Relaxed structures from a DFT study of one HCl molecule in amorphous silicon oxycarbide with 9% C and no H (modelled as Si42C10O64)

They can include metastable forms, forms that only their symmetry keeps from distorting, and reference structures, such as a clean host or a free molecule. Many lattices were held, and may come from another functional. Learned potentials proposed many of the starting structures, and made any amorphous part.

A cell of the film with one added HCl (10 C, 1 Cl, 1 H, 64 O and 42 Si atoms), relaxed in r2SCAN+rVV10:
118
Lattice="11.7218 -0.2661 -0.0354 -0.2665 11.6506 -0.3247 -0.0356 -0.3248 11.7668" pbc="T T T"
Si 9.337 10.243 -0.112
O 9.817 6.558 0.361
Cl 2.06 3.71 0.454
O 7.284 6.356 0.944
Si 1.504 8.665 0.967
Si 9.001 3.232 1.122
O 10.273 2.224 1.165
O 1.431 10.219 1.388
Si 1.732 0.16 1.542
Si 6.475 1.547 1.508
O 2.938 8.061 1.511
O 9.245 10.092 1.503
Si 8.804 6.288 1.631
O 0.254 7.957 1.716
O 7.695 2.539 1.757
O 6.913 0.093 2.045
O 0.432 0.895 2.146
O 2.985 0.809 2.261
Si 11.216 1.868 2.406
O 5.222 2.031 2.404
C 9.206 4.607 2.431
O 0.14 3.583 2.884
C 9.246 7.557 2.906
Si 8.684 9.421 2.883
Si 11.121 7.456 3.043
O 7.051 9.66 3.03
Si 3.316 8.038 3.092
Si 6.25 11.08 3.151
Si 4.18 1.127 3.265
O 4.632 11.335 3.283
Si 10.876 4.483 3.445
O 10.161 1.405 3.549
O 11.531 5.955 3.569
O 4.791 8.456 3.622
O 2.951 6.604 3.747
O 2.419 9.166 3.753
O 6.84 7.051 3.909
O 9.249 10.301 4.136
Si 8.477 4.011 4.18
O -0.14 8.823 4.167
O 1.132 11.238 4.288
O 7.613 2.645 4.362
Si 8.37 6.862 4.447
O 3.704 2.004 4.553
Si 1.178 9.643 4.595
O 7.026 0.167 4.835
Si 5.711 7.808 4.791
Si 10.443 1.992 5.045
C 10.158 3.776 5.006
O 0.289 1.888 5.341
O 5.328 3.936 5.346
O 2.818 4.543 5.252
Si 3.115 6.139 5.305
Si 7.583 1.505 5.535
Si 3.834 3.296 5.53
C 8.005 5.3 5.491
O 8.983 7.945 5.476
Si 9.396 10.923 5.632
Si 0.756 0.426 5.822
C 4.847 6.632 5.897
O 6.533 8.745 5.888
O 10.976 10.885 5.992
C 9.273 1.073 6.148
Si 6.087 5.196 6.084
O 1.452 9.474 6.169
O 2.047 6.937 6.279
Si 9.55 4.553 6.577
Si 8.02 8.597 6.591
O 6.67 2.089 6.756
O 8.595 10.086 6.796
O 1.721 0.624 7.085
O 3.51 2.868 7.063
Si 2.02 8.346 7.15
O 10.846 5.268 7.365
O 3.59 8.651 7.524
Si 4.584 7.372 7.598
O 8.215 7.491 7.778
Si 9.674 1.659 7.857
C 6.252 4.877 7.922
Si 7.031 3.157 7.954
C 8.885 3.382 7.963
O 1.33 4.09 8.016
O 11.309 1.579 8.066
Si 2.671 3.246 8.403
O 3.769 6.219 8.433
Si 0.961 1.017 8.459
O 5.933 7.555 8.501
O 1.109 8.426 8.479
Si 0.137 5.021 8.61
Si 7.199 6.448 8.552
O 0.436 11.318 8.991
O 9.059 0.762 9.077
Si 4.757 5.141 9.135
O 2.056 1.967 9.206
O 6.455 2.431 9.3
O 3.769 3.889 9.422
O 1.002 6.102 9.431
Si 9.203 4.05 9.708
O 10.837 4.184 9.73
Si 0.611 7.616 9.788
O 10.716 7.362 9.901
C 8.178 5.771 10.016
O 5.386 5.838 10.499
Si 9.453 0.996 10.657
Si 9.377 7.028 10.747
O 11.076 0.924 10.779
Si 0.281 -0.137 10.866
Si 6.869 2.503 10.857
C 8.716 2.714 11.009
O 8.714 8.512 11.048
O 1.348 8.13 11.135
H 2.243 2.631 11.199
O 10.867 10.038 11.163
Si 6.773 5.413 11.27
O 8.875 -0.338 11.46
O 6.371 3.868 11.571
O 1.64 0.1 11.707
O 6.188 1.265 11.664

A cell of the film with one added HCl (10 C, 1 Cl, 1 H, 64 O and 42 Si atoms), relaxed in r2SCAN+rVV10:
118
Lattice="11.7218 -0.2661 -0.0354 -0.2665 11.6506 -0.3247 -0.0356 -0.3248 11.7668" pbc="T T T"
Si 9.35 10.249 -0.112
O 9.826 6.563 0.359
Cl 1.686 4.922 0.518
O 7.292 6.345 0.944
Si 1.52 8.667 0.97
Si 8.983 3.234 1.122
O 10.213 2.175 1.179
O 1.476 10.226 1.375
Si 1.724 0.167 1.545
Si 6.456 1.568 1.507
O 2.953 8.062 1.512
O 9.253 10.094 1.503
Si 8.814 6.284 1.628
O 0.253 7.992 1.719
O 7.646 2.598 1.754
O 6.925 0.126 2.053
O 0.391 0.858 2.136
O 2.938 0.856 2.298
Si 11.175 1.828 2.409
O 5.194 2.037 2.396
C 9.218 4.603 2.426
O 0.127 3.539 2.859
C 9.25 7.553 2.904
Si 8.684 9.422 2.879
Si 11.127 7.449 3.039
O 7.05 9.67 3.013
Si 3.323 8.028 3.093
Si 6.249 11.09 3.143
Si 4.167 1.132 3.274
O 4.626 11.336 3.259
Si 10.888 4.467 3.423
O 11.547 5.939 3.537
O 10.138 1.381 3.567
O 4.792 8.461 3.631
O 2.971 6.59 3.744
O 2.409 9.143 3.756
O 6.845 7.054 3.909
O 9.241 10.296 4.139
Si 8.487 4.008 4.177
O -0.144 8.798 4.186
O 1.124 11.22 4.283
O 7.621 2.643 4.36
Si 8.375 6.862 4.445
O 3.721 1.994 4.583
Si 1.172 9.627 4.599
O 7.013 0.168 4.837
Si 5.716 7.808 4.793
C 10.171 3.773 4.999
Si 10.443 1.985 5.052
O 0.29 1.875 5.332
O 2.828 4.534 5.26
Si 3.127 6.13 5.303
O 5.337 3.936 5.351
Si 7.584 1.503 5.534
C 8.014 5.298 5.488
O 8.987 7.943 5.475
Si 3.847 3.292 5.553
Si 9.394 10.919 5.635
Si 0.756 0.414 5.818
C 4.855 6.629 5.899
O 6.538 8.745 5.889
O 10.974 10.877 5.99
Si 6.096 5.196 6.087
C 9.271 1.069 6.154
O 1.452 9.469 6.173
O 2.057 6.931 6.273
Si 9.559 4.552 6.57
Si 8.025 8.594 6.591
O 6.672 2.092 6.753
O 8.597 10.082 6.802
O 1.722 0.612 7.077
O 3.531 2.882 7.09
Si 2.03 8.339 7.144
O 10.858 5.269 7.361
O 3.596 8.651 7.519
Si 4.592 7.373 7.597
O 8.223 7.486 7.777
Si 9.678 1.657 7.86
C 6.256 4.878 7.927
Si 7.034 3.156 7.952
C 8.891 3.384 7.96
O 1.346 4.097 8.035
O 11.314 1.578 8.058
Si 2.682 3.239 8.434
O 3.774 6.227 8.438
Si 0.971 1.017 8.454
O 5.942 7.56 8.496
O 1.117 8.401 8.473
Si 0.138 5.014 8.606
Si 7.204 6.449 8.553
O 0.435 11.324 8.995
O 9.062 0.766 9.081
Si 4.761 5.147 9.142
O 2.06 1.956 9.199
O 6.459 2.421 9.292
O 3.765 3.908 9.453
O 1 6.089 9.467
Si 9.201 4.052 9.707
O 10.838 4.184 9.728
Si 0.612 7.622 9.792
O 10.72 7.362 9.895
C 8.183 5.774 10.016
O 5.392 5.86 10.499
Si 9.454 1.001 10.662
Si 9.381 7.032 10.748
O 11.076 0.943 10.784
Si 6.864 2.503 10.849
Si 0.29 -0.112 10.869
C 8.711 2.719 11.008
O 8.726 8.517 11.048
H 1.605 5.161 11.125
O 1.357 8.122 11.137
O 10.879 10.053 11.165
Si 6.775 5.417 11.266
O 8.878 -0.338 11.457
O 6.357 3.874 11.546
O 1.641 0.131 11.718
O 6.184 1.267 11.662

A cell of the film with one added HCl (10 C, 1 Cl, 1 H, 64 O and 42 Si atoms), relaxed in r2SCAN+rVV10:
118
Lattice="11.7218 -0.2661 -0.0354 -0.2665 11.6506 -0.3247 -0.0356 -0.3248 11.7668" pbc="T T T"
Si 9.355 10.253 -0.108
O 9.827 6.564 0.365
Cl 2.236 4.149 0.631
O 7.294 6.351 0.949
Si 1.522 8.671 0.97
Si 8.991 3.24 1.128
O 10.232 2.194 1.18
O 1.454 10.225 1.394
Si 6.465 1.568 1.514
O 2.955 8.067 1.515
O 9.261 10.099 1.508
Si 1.736 0.167 1.55
Si 8.816 6.291 1.635
O 0.268 7.965 1.716
O 7.662 2.591 1.759
O 6.929 0.123 2.056
O 0.417 0.885 2.139
O 2.963 0.833 2.298
Si 11.197 1.85 2.409
O 5.207 2.039 2.408
C 9.219 4.611 2.434
O 0.137 3.569 2.855
C 9.259 7.561 2.908
Si 8.694 9.428 2.885
Si 11.136 7.456 3.04
O 7.061 9.672 3.022
Si 3.33 8.038 3.095
Si 6.261 11.093 3.152
Si 4.179 1.134 3.282
O 4.641 11.341 3.28
Si 10.89 4.479 3.435
O 10.16 1.397 3.567
O 11.549 5.95 3.555
O 4.805 8.459 3.625
O 2.967 6.604 3.751
O 2.432 9.163 3.761
O 6.856 7.055 3.913
O 9.255 10.303 4.143
Si 8.492 4.015 4.185
O -0.126 8.817 4.171
O 1.139 11.236 4.289
O 7.63 2.648 4.366
Si 8.386 6.867 4.451
O 3.723 2.001 4.586
Si 1.189 9.641 4.599
O 7.034 0.171 4.842
Si 5.725 7.811 4.793
C 10.177 3.78 5.006
Si 10.455 1.994 5.056
O 0.302 1.887 5.34
O 5.346 3.942 5.349
O 2.834 4.543 5.261
Si 3.129 6.14 5.308
Si 7.596 1.508 5.54
C 8.022 5.303 5.496
O 8.998 7.948 5.481
Si 3.854 3.303 5.551
Si 9.406 10.926 5.638
Si 0.768 0.425 5.825
C 4.862 6.635 5.899
O 6.547 8.748 5.89
O 10.986 10.886 5.995
Si 6.103 5.201 6.089
C 9.284 1.077 6.158
O 1.461 9.475 6.173
O 2.061 6.939 6.282
Si 9.567 4.556 6.579
Si 8.033 8.601 6.594
O 6.681 2.094 6.758
O 8.606 10.089 6.803
O 1.734 0.624 7.085
O 3.549 2.902 7.096
Si 2.031 8.348 7.153
O 10.861 5.27 7.372
O 3.601 8.654 7.526
Si 4.596 7.376 7.597
O 8.226 7.495 7.782
Si 9.689 1.663 7.866
C 6.262 4.879 7.93
Si 7.043 3.158 7.957
C 8.898 3.386 7.967
O 1.346 4.099 8.032
O 11.324 1.584 8.066
Si 2.681 3.25 8.428
O 3.779 6.22 8.43
Si 0.98 1.025 8.462
O 5.944 7.558 8.503
O 1.121 8.425 8.482
Si 0.149 5.026 8.622
Si 7.211 6.453 8.556
O 0.446 11.33 8.999
O 9.073 0.77 9.087
Si 4.771 5.152 9.141
O 2.073 1.966 9.205
O 6.463 2.426 9.299
O 1.014 6.105 9.446
O 3.763 3.913 9.471
Si 9.211 4.057 9.712
O 10.845 4.191 9.739
Si 0.626 7.622 9.796
O 10.73 7.367 9.907
C 8.188 5.78 10.02
O 5.393 5.857 10.505
Si 9.465 1.005 10.668
O 11.088 0.943 10.791
Si 9.39 7.036 10.752
Si 0.3 -0.114 10.874
Si 6.873 2.505 10.856
C 8.719 2.723 11.014
O 1.365 8.138 11.139
O 8.73 8.52 11.054
O 10.883 10.055 11.167
Si 6.782 5.421 11.271
H 2.955 3.756 11.354
O 8.885 -0.332 11.463
O 6.362 3.876 11.551
O 1.656 0.117 11.72
O 6.187 1.273 11.669

A cell of the film with one added HCl (10 C, 1 Cl, 1 H, 64 O and 42 Si atoms), relaxed in r2SCAN+rVV10:
118
Lattice="11.7218 -0.2661 -0.0354 -0.2665 11.6506 -0.3247 -0.0356 -0.3248 11.7668" pbc="T T T"
Si 9.363 10.278 -0.111
O 9.827 6.58 0.344
O 7.301 6.35 0.936
Si 1.501 8.669 0.955
Si 8.937 3.269 1.127
O 10.103 2.14 1.218
O 1.371 10.214 1.392
Si 6.433 1.609 1.492
O 2.929 8.085 1.523
O 9.289 10.123 1.507
Si 1.692 0.153 1.566
Si 8.838 6.31 1.625
O 7.548 2.726 1.738
O 0.259 7.919 1.673
H 5.859 5.772 2.03
O 6.977 0.205 2.071
O 0.358 0.88 2.102
O 5.128 2.013 2.337
Cl 4.729 5.188 2.255
O 2.898 0.794 2.364
Si 11.132 1.83 2.405
C 9.214 4.631 2.424
O 0.091 3.553 2.802
C 9.278 7.579 2.9
Si 8.716 9.452 2.881
Si 11.159 7.449 3.022
O 7.081 9.707 2.995
Si 3.303 8.108 3.105
Si 6.291 11.132 3.141
Si 4.157 1.123 3.282
O 4.669 11.356 3.266
Si 10.879 4.477 3.415
O 11.545 5.941 3.544
O 10.15 1.379 3.604
O 4.814 8.432 3.588
O 2.519 9.361 3.702
O 2.765 6.788 3.864
O 6.876 7.076 3.892
O -0.047 8.815 4.118
O 9.273 10.315 4.149
Si 8.482 4.032 4.178
O 7.63 2.657 4.349
O 1.088 11.283 4.286
Si 8.402 6.884 4.442
O 3.732 2.022 4.575
Si 1.232 9.69 4.557
O 7.05 0.182 4.849
Si 5.726 7.81 4.772
C 10.17 3.794 4.992
Si 10.452 2.011 5.074
O 2.838 4.581 5.212
Si 3.083 6.185 5.339
O 0.296 1.92 5.374
O 5.344 3.953 5.366
Si 7.601 1.528 5.538
Si 3.845 3.332 5.536
C 8.017 5.323 5.487
O 9.014 7.969 5.468
Si 9.403 10.946 5.646
Si 0.75 0.448 5.848
C 4.844 6.657 5.885
O 6.553 8.75 5.864
O 10.976 10.906 6.029
Si 6.09 5.223 6.088
O 1.495 9.476 6.126
C 9.281 1.097 6.173
O 2.046 6.922 6.391
Si 9.565 4.577 6.567
Si 8.036 8.613 6.577
O 6.682 2.125 6.742
O 8.589 10.106 6.798
O 1.734 0.635 7.095
O 3.515 2.934 7.074
Si 2.034 8.383 7.162
O 10.856 5.3 7.35
O 3.608 8.695 7.516
Si 4.601 7.415 7.586
O 8.244 7.508 7.763
Si 9.694 1.687 7.876
Si 7.045 3.184 7.944
C 6.266 4.909 7.928
C 8.902 3.411 7.962
O 1.345 4.133 8.026
O 11.33 1.618 8.076
Si 2.685 3.289 8.43
O 3.794 6.272 8.438
Si 0.988 1.061 8.469
Si 7.216 6.482 8.537
O 5.963 7.601 8.469
O 1.116 8.511 8.482
Si 0.151 5.068 8.598
O 0.449 11.371 9.011
O 9.095 0.793 9.104
Si 4.771 5.19 9.142
O 2.076 2.004 9.206
O 6.477 2.416 9.267
O 3.778 3.95 9.446
O 1.009 6.164 9.405
Si 9.219 4.088 9.702
O 10.852 4.237 9.727
Si 0.622 7.675 9.774
O 10.729 7.415 9.897
C 8.2 5.815 10.001
O 5.409 5.925 10.489
Si 9.478 1.034 10.686
Si 9.393 7.069 10.738
O 11.102 0.981 10.833
Si 6.879 2.518 10.821
Si 0.307 -0.084 10.884
C 8.724 2.754 11.007
O 1.373 8.16 11.121
O 8.727 8.545 11.061
O 10.885 10.076 11.15
Si 6.795 5.451 11.226
O 8.89 -0.311 11.462
O 6.364 3.908 11.465
O 6.202 1.284 11.64
O 1.664 0.125 11.738

A cell of the film with one added HCl (10 C, 1 Cl, 1 H, 64 O and 42 Si atoms), relaxed in r2SCAN+rVV10:
118
Lattice="11.7218 -0.2661 -0.0354 -0.2665 11.6506 -0.3247 -0.0356 -0.3248 11.7668" pbc="T T T"
Cl 5.46 9.437 -0.059
Si 9.352 10.214 -0.088
O 1.696 0.391 -0.012
O 9.815 6.508 0.38
O 7.279 6.3 0.964
Si 1.5 8.621 0.983
H 5.801 8.889 1.053
Si 8.926 3.226 1.161
O 10.055 2.058 1.264
O 1.431 10.166 1.433
Si 6.427 1.6 1.544
O 2.91 7.99 1.549
O 9.27 10.066 1.531
Si 1.698 0.106 1.585
Si 8.803 6.249 1.651
O 0.235 7.912 1.704
O 7.51 2.752 1.767
O 0.349 0.816 2.113
O 7.025 0.24 2.17
O 2.887 0.78 2.383
Si 11.117 1.761 2.428
O 5.113 2.008 2.379
C 9.217 4.578 2.46
O 0.075 3.49 2.809
C 9.251 7.522 2.922
Si 8.694 9.396 2.902
Si 11.128 7.402 3.041
O 7.052 9.666 2.998
Si 3.308 7.985 3.121
Si 6.289 11.107 3.184
Si 4.148 1.088 3.304
O 4.662 11.317 3.267
Si 10.88 4.424 3.433
O 11.55 5.893 3.546
O 10.16 1.302 3.642
O 4.81 8.378 3.595
O 2.932 6.561 3.787
O 2.461 9.142 3.802
O 6.859 7.01 3.92
Si 8.489 3.966 4.205
O -0.114 8.762 4.163
O 9.232 10.26 4.175
O 1.12 11.193 4.311
O 7.64 2.585 4.375
Si 8.386 6.821 4.466
O 3.728 1.949 4.622
Si 1.187 9.597 4.612
Si 5.719 7.76 4.794
O 7.024 0.114 4.919
C 10.182 3.733 5.019
Si 10.464 1.949 5.105
O 2.83 4.493 5.29
Si 3.116 6.091 5.34
O 0.313 1.851 5.39
O 5.339 3.901 5.373
C 8.019 5.257 5.512
O 8.996 7.905 5.494
Si 7.601 1.469 5.576
Si 3.851 3.253 5.587
Si 9.395 10.888 5.67
Si 0.763 0.376 5.859
C 4.853 6.595 5.911
O 6.543 8.706 5.882
O 10.975 10.842 6.02
Si 6.097 5.159 6.114
C 9.284 1.039 6.204
O 1.436 9.424 6.188
O 2.051 6.89 6.313
Si 9.572 4.514 6.597
Si 8.024 8.557 6.603
O 6.679 2.076 6.771
O 8.592 10.045 6.827
O 1.731 0.561 7.12
O 3.541 2.849 7.126
Si 2.022 8.307 7.17
O 10.868 5.227 7.386
O 3.593 8.623 7.53
Si 4.591 7.346 7.609
O 8.224 7.45 7.788
Si 9.693 1.629 7.908
Si 7.043 3.126 7.98
C 8.899 3.353 7.992
C 6.258 4.846 7.955
O 11.329 1.554 8.1
O 1.348 4.054 8.063
O 3.777 6.194 8.444
Si 0.982 0.988 8.492
Si 2.689 3.211 8.469
O 5.945 7.537 8.498
O 1.115 8.393 8.5
Si 0.152 4.986 8.641
Si 7.203 6.423 8.572
O 0.425 11.304 9.037
O 9.094 0.739 9.136
O 2.076 1.922 9.236
Si 4.759 5.124 9.166
O 6.477 2.355 9.303
O 3.772 3.882 9.486
O 1.014 6.07 9.464
Si 9.207 4.03 9.735
O 10.843 4.162 9.763
Si 0.622 7.586 9.81
O 10.729 7.324 9.927
C 8.184 5.751 10.034
O 5.389 5.861 10.511
Si 9.468 0.977 10.722
Si 9.388 6.995 10.771
Si 0.296 -0.144 10.913
O 11.093 0.925 10.872
Si 6.867 2.466 10.861
C 8.712 2.701 11.042
O 8.74 8.476 11.085
O 1.364 8.104 11.151
O 10.881 10.017 11.19
Si 6.769 5.395 11.269
O 8.88 -0.378 11.479
O 6.328 3.851 11.498
O 6.201 1.231 11.691

A cell of the film (10 C, 64 O and 42 Si atoms), relaxed in r2SCAN+rVV10:
116
Lattice="11.7218 -0.2661 -0.0354 -0.2665 11.6506 -0.3247 -0.0356 -0.3248 11.7668" pbc="T T T"
Si 9.353 10.248 -0.112
O 9.821 6.555 0.359
O 7.287 6.329 0.942
Si 1.515 8.66 0.964
Si 8.946 3.244 1.128
O 10.125 2.127 1.205
O 1.445 10.21 1.394
Si 6.43 1.595 1.506
O 2.946 8.054 1.512
O 9.266 10.096 1.505
Si 1.705 0.15 1.556
Si 8.808 6.283 1.627
O 7.569 2.684 1.748
O 0.26 7.95 1.703
O 6.951 0.18 2.076
O 0.362 0.852 2.109
O 2.904 0.833 2.334
Si 11.14 1.811 2.402
O 5.145 2.036 2.372
C 9.214 4.604 2.429
O 0.098 3.535 2.804
C 9.252 7.552 2.9
Si 8.689 9.424 2.878
Si 11.13 7.438 3.029
O 7.055 9.684 2.996
Si 3.326 8.033 3.093
Si 6.263 11.106 3.144
Si 4.153 1.125 3.28
O 4.638 11.34 3.252
Si 10.881 4.459 3.414
O 11.548 5.928 3.53
O 10.144 1.362 3.591
O 4.802 8.453 3.619
O 2.963 6.598 3.747
O 2.43 9.161 3.757
O 6.854 7.052 3.905
O 9.241 10.292 4.145
Si 8.488 4.005 4.179
O -0.128 8.796 4.16
O 1.123 11.224 4.283
O 7.631 2.632 4.354
Si 8.383 6.859 4.444
O 3.724 1.99 4.593
Si 1.18 9.629 4.591
Si 5.722 7.805 4.787
O 7.018 0.161 4.852
C 10.177 3.768 4.995
Si 10.451 1.983 5.066
O 0.3 1.879 5.343
O 5.34 3.937 5.348
O 2.832 4.535 5.258
Si 3.127 6.132 5.305
Si 7.592 1.501 5.538
C 8.018 5.294 5.489
O 8.996 7.939 5.474
Si 3.85 3.294 5.558
Si 9.398 10.918 5.639
Si 0.761 0.413 5.825
C 4.859 6.63 5.894
O 6.546 8.743 5.88
O 10.978 10.878 5.993
Si 6.098 5.195 6.089
C 9.276 1.069 6.166
O 1.448 9.465 6.166
O 2.058 6.932 6.276
Si 9.567 4.548 6.571
Si 8.031 8.591 6.588
O 6.674 2.099 6.745
O 8.601 10.079 6.805
O 1.729 0.609 7.084
O 3.538 2.89 7.097
Si 2.029 8.342 7.145
O 10.861 5.261 7.363
O 3.599 8.656 7.51
Si 4.595 7.378 7.59
O 8.229 7.483 7.773
Si 9.685 1.658 7.871
C 6.258 4.878 7.93
Si 7.038 3.156 7.95
C 8.894 3.382 7.962
O 1.345 4.091 8.034
O 11.322 1.583 8.065
Si 2.686 3.248 8.44
O 3.777 6.231 8.429
Si 0.979 1.023 8.459
O 5.947 7.565 8.486
O 1.121 8.421 8.476
Si 0.147 5.018 8.616
Si 7.207 6.451 8.55
O 0.434 11.334 9.002
O 9.08 0.767 9.097
Si 4.76 5.156 9.145
O 2.07 1.959 9.205
O 6.466 2.398 9.278
O 1.005 6.101 9.444
O 3.77 3.915 9.46
Si 9.204 4.056 9.707
O 10.84 4.186 9.735
Si 0.62 7.619 9.788
O 10.726 7.368 9.903
C 8.185 5.779 10.013
O 5.392 5.886 10.495
Si 9.461 1.005 10.681
Si 9.385 7.032 10.747
O 11.086 0.95 10.815
Si 6.861 2.498 10.836
Si 0.294 -0.113 10.877
C 8.707 2.725 11.011
O 1.363 8.132 11.132
O 8.726 8.514 11.055
O 10.879 10.051 11.161
Si 6.773 5.421 11.254
O 8.879 -0.342 11.458
O 6.335 3.877 11.5
O 1.651 0.113 11.726
O 6.182 1.265 11.656
